Relaxed crystal structures

ZnSi2As2Te2 (P-421m), relaxed in HSE06:
{"group": "P-42_1m", "cell": {"a": 5.657, "c": 11.2}, "sites": [["Zn", "2a", 0, 0, 0], ["Si", "2b", 0, 0, 0.5], ["Si", "2c", 0, 0.5, 0.2736], ["Te", "4e", 0.2645, 0.7645, 0.1504], ["As", "4e", 0.2372, 0.7372, 0.6262]]}

ZnBeSiTe4 (I-4), relaxed in HSE06:
{"group": "I-4", "cell": {"a": 5.98, "c": 11.118}, "sites": [["Zn", "2a", 0, 0, 0], ["Be", "2b", 0, 0, 0.5], ["Si", "2c", 0, 0.5, 0.25], ["Te", "8g", 0.2682, 0.2625, 0.1297]]}

ZnAs6 (Cm), relaxed in HSE06:
{"group": "Cm", "cell": {"a": 31.072, "b": 3.735, "c": 6.611, "beta": 90.78}, "sites": [["Zn", "2a", 0.037, 0, 0.0178], ["Zn", "2a", 0.9575, 0, 0.5125], ["As", "2a", 0.0329, 0, 0.6451], ["As", "2a", 0.9613, 0, 0.1405], ["As", "2a", 0.5735, 0, 0.1766], ["As", "2a", 0.5802, 0, 0.5449], ["As", "2a", 0.4217, 0, 0.6675], ["As", "2a", 0.4137, 0, 1.0349], ["As", "2a", 0.6515, 0, 0.1395], ["As", "2a", 0.1575, 0, 0.8888], ["As", "2a", 0.2364, 0, 0.936], ["As", "2a", 0.7494, 0, 0.6904], ["As", "2a", 0.8263, 0, 0.7862], ["As", "2a", 0.3469, 0, 0.5541]]}

ZnAlSiAsTe3 (Cm), relaxed in HSE06:
{"group": "Cm", "cell": {"a": 13.667, "b": 4.028, "c": 7.196, "beta": 99.03}, "sites": [["Zn", "2a", 0.4935, 0, 0.4676], ["Al", "2a", 0.7477, 0, 0.1928], ["Si", "2a", -0.0022, 0, -0.0224], ["As", "2a", 0.5613, 0, 0.1559], ["Te", "2a", 0.2968, 0, 0.4191], ["Te", "2a", 0.0754, 0, 0.6797], ["Te", "2a", 0.8166, 0, 0.8799]]}

Zn2Al3SiAsTe7 (Pm), relaxed in HSE06:
{"group": "Pm", "cell": {"a": 7.203, "b": 8.482, "c": 7.143, "beta": 106.71}, "sites": [["Zn", "2c", 0.5, 0.2481, 0.5], ["Al", "2c", -0.0129, 0.228, 0.986], ["Al", "1b", 0.5039, 0.5, 0.012], ["Si", "1a", -0.0091, 0, 0.5161], ["As", "1a", 0.1319, 0, 0.8598], ["Te", "1a", 0.6306, 0, 0.3549], ["Te", "2c", 0.1086, 0.247, 0.3783], ["Te", "1b", 0.6435, 0.5, 0.3862], ["Te", "1b", 0.1184, 0.5, 0.8719], ["Te", "2c", 0.6061, 0.2335, 0.8858]]}

Li3Sc4Ni4Zn3Sb7 (R3), relaxed in HSE06:
{"group": "R3", "cell": {"a": 11.454, "c": 10.737}, "sites": [["Sb", "3a", 0, 0, 0], ["Sb", "9b", 0.4338, 0.1511, -0.0158], ["Sb", "9b", 0.5708, 0.8601, -0.0099], ["Ni", "3a", 0, 0, 0.2411], ["Zn", "9b", 0.438, 0.1496, 0.2328], ["Ni", "9b", 0.5727, 0.8527, 0.2335], ["Sc", "3a", 0, 0, 0.486], ["Sc", "9b", 0.4246, 0.1467, 0.4965], ["Li", "9b", 0.5918, 0.8742, 0.4713]]}

Li3Sc4Ni4Zn3Sb7 (Imm2), relaxed in HSE06:
{"group": "Imm2", "cell": {"a": 30.629, "b": 4.331, "c": 6.121}, "sites": [["Sb", "2a", 0, 0, 0], ["Li", "2a", 0, 0, 0.5026], ["Zn", "2b", 0, 0.5, 0.2481], ["Sb", "4c", 0.5748, 0, -0.0113], ["Li", "4c", 0.5792, 0, 0.5173], ["Zn", "4c", 0.0713, 0, 0.7581], ["Sb", "4c", 0.1455, 0, 0.003], ["Sc", "4c", 0.1468, 0, 0.4939], ["Ni", "4c", 0.6468, 0, 0.7536], ["Sb", "4c", 0.7156, 0, 0.0002], ["Sc", "4c", 0.7147, 0, 0.4989], ["Ni", "4c", 0.2151, 0, 0.7471]]}

Li2Sc3Mg2Ni4Zn3Sb7 (I-4m2), relaxed in HSE06:
{"group": "I-4m2", "cell": {"a": 4.326, "c": 43.839}, "sites": [["Zn", "2a", 0, 0, 0], ["Zn", "4e", 0, 0, 0.4269], ["Ni", "4e", 0, 0, 0.1464], ["Ni", "4e", 0, 0, 0.2846], ["Li", "4f", 0, 0.5, 0.9627], ["Mg", "4f", 0, 0.5, 0.1152], ["Sc", "4f", 0, 0.5, 0.8192], ["Sc", "2c", 0, 0.5, 0.25], ["Sb", "4f", 0, 0.5, 0.0367], ["Sb", "4f", 0, 0.5, 0.8889], ["Sb", "4f", 0, 0.5, 0.1812], ["Sb", "2d", 0, 0.5, 0.75]]}

Li2Ca2Sc3Ni4Zn3Sb7 (I-4m2), relaxed in HSE06:
{"group": "I-4m2", "cell": {"a": 4.399, "c": 44.246}, "sites": [["Zn", "2a", 0, 0, 0], ["Zn", "4e", 0, 0, 0.4289], ["Ni", "4e", 0, 0, 0.1496], ["Ni", "4e", 0, 0, 0.2838], ["Li", "4f", 0, 0.5, 0.9632], ["Ca", "4f", 0, 0.5, 0.1131], ["Sc", "4f", 0, 0.5, 0.8181], ["Sc", "2c", 0, 0.5, 0.25], ["Sb", "4f", 0, 0.5, 0.0355], ["Sb", "4f", 0, 0.5, 0.8885], ["Sb", "4f", 0, 0.5, 0.1826], ["Sb", "2d", 0, 0.5, 0.75]]}

ZnAl2Te4 (I-42m), relaxed in HSE06:
{"group": "I-42m", "cell": {"a": 5.932, "c": 12.281}, "sites": [["Zn", "2a", 0, 0, 0], ["Al", "4d", 0, 0.5, 0.25], ["Te", "8i", 0.265, 0.265, 0.1199]]}

ZnGa2Te4 (I-42m), relaxed in HSE06:
{"group": "I-42m", "cell": {"a": 5.938, "c": 12.194}, "sites": [["Zn", "2a", 0, 0, 0], ["Ga", "4d", 0, 0.5, 0.25], ["Te", "8i", 0.2669, 0.2669, 0.1182]]}

ZnAl2Te4 (P-42c), relaxed in HSE06:
{"group": "P-42c", "cell": {"a": 6.052, "c": 11.881}, "sites": [["Zn", "2e", 0, 0, 0], ["Al", "2f", 0.5, 0.5, 0], ["Al", "2d", 0, 0.5, 0.25], ["Te", "8n", 0.2619, 0.2417, 0.1319]]}

ZnAl2Te4 (Pc), relaxed in HSE06:
{"group": "Pn", "cell": {"a": 8.532, "b": 7.323, "c": 7.004, "beta": 90.15}, "sites": [["Zn", "2a", 0.25, 0.3381, 0], ["Al", "2a", 0.7526, 0.3316, -0.0004], ["Al", "2a", 0.001, 0.8243, -0.0013], ["Te", "2a", 0.24, 0.3285, 0.3827], ["Te", "2a", 0.7634, 0.3187, 0.3767], ["Te", "2a", 0.0032, 0.8418, 0.3751], ["Te", "2a", 0.4985, 0.8395, 0.36]]}
